Relaxed structures: Pnma ThS2(001) on P63mc CdSe(10-10)

1 cell of ThS2(001) on 1 of CdSe(10-10), with [010] along [1-210]; the film is strained by +1.0% and −3.0% in the plane and +1.1% along its normal. The learned potential PET-MAD placed the film on the substrate, for up to three pairs of terminations. DFT then relaxed up to 6 Å on each side of the interface, with the rest of the substrate held and the rest of the film rigid, and the same atoms of each slab alone.

The interface (12 Cd, 24 S, 12 Se and 12 Th atoms), relaxed in r2SCAN+rVV10:
60
Lattice="4.3285 0 0 0 7.0487 0 0 0 60.48" pbc="T T F"
Se 2.163 4.154 6.809
Cd 2.167 6.536 7.646
Cd 0 3.524 8.158
Se 0.001 0.805 8.277
Se 4.328 4.354 10.711
Cd 0.001 7.003 10.797
Se 2.164 0.87 11.989
Cd 2.164 3.523 11.989
Se 2.164 4.394 14.488
Cd 2.164 7.047 14.488
Se 0 0.87 15.738
Cd 0 3.523 15.738
Se 0 4.394 18.237
Cd 0 7.047 18.237
Se 2.164 0.87 19.486
Cd 2.164 3.523 19.486
Se 2.164 4.394 21.985
Cd 2.164 7.047 21.985
Se 4.328 0.888 23.223
Cd 4.328 3.549 23.242
Se 0.006 4.373 25.724
Cd 4.322 7.021 25.676
Cd 2.174 3.462 27.018
Se 2.158 0.831 27.091
S 2.138 5.056 28.992
Th 4.301 6.856 29.451
S 4.303 2.569 29.568
S 2.137 0.559 31.003
Th 2.139 3.299 31.299
S 4.302 5.259 31.827
S 4.299 1.72 33.235
Th 2.135 6.822 33.709
S 2.134 4.032 34.063
S 4.301 6.067 35.312
Th 4.299 3.29 35.699
S 2.135 1.337 36.146
S 2.134 4.863 37.589
Th 4.298 6.816 38.034
S 4.3 2.543 38.422
S 2.133 0.506 39.672
Th 2.135 3.281 40.064
S 4.299 5.235 40.505
S 4.3 1.71 41.948
Th 2.136 6.804 42.392
S 2.134 4.032 42.783
S 4.301 6.067 44.032
Th 4.299 3.29 44.419
S 2.135 1.337 44.866
S 2.134 4.863 46.31
Th 4.298 6.816 46.754
S 4.3 2.543 47.142
S 2.133 0.506 48.392
Th 2.135 3.327 48.698
S 4.298 5.241 49.177
S 4.294 1.665 50.597
S 2.131 4.127 51.345
Th 2.128 6.85 51.261
Th 4.291 3.258 52.829
S 4.296 6.073 52.963
S 2.128 1.777 53.696

The strained slab of Pnma ThS2(001) alone (24 S and 12 Th atoms), relaxed in r2SCAN+rVV10:
36
Lattice="4.3285 0 0 0 7.0487 0 0 0 38.4" pbc="T T F"
S 2.117 5.25 6.778
S 4.282 2.514 7.49
Th 4.282 6.768 7.574
S 2.118 0.587 9.056
Th 2.119 3.318 9.169
S 4.282 5.192 9.819
S 4.281 1.711 11.235
Th 2.118 6.84 11.724
S 2.116 4.027 12.037
S 4.282 6.063 13.285
Th 4.281 3.286 13.672
S 2.117 1.333 14.119
S 2.115 4.858 15.563
Th 4.28 6.812 16.008
S 4.282 2.538 16.396
S 2.115 0.501 17.646
Th 2.117 3.277 18.038
S 4.281 5.231 18.479
S 4.282 1.706 19.921
Th 2.118 6.8 20.366
S 2.116 4.027 20.757
S 4.282 6.063 22.006
Th 4.281 3.286 22.393
S 2.117 1.333 22.84
S 2.115 4.858 24.284
Th 4.28 6.812 24.728
S 4.282 2.538 25.116
S 2.115 0.501 26.366
Th 2.118 3.323 26.672
S 4.28 5.237 27.151
S 4.276 1.66 28.571
Th 2.11 6.846 29.235
S 2.112 4.122 29.318
Th 4.273 3.253 30.803
S 4.278 6.069 30.936
S 2.11 1.772 31.669
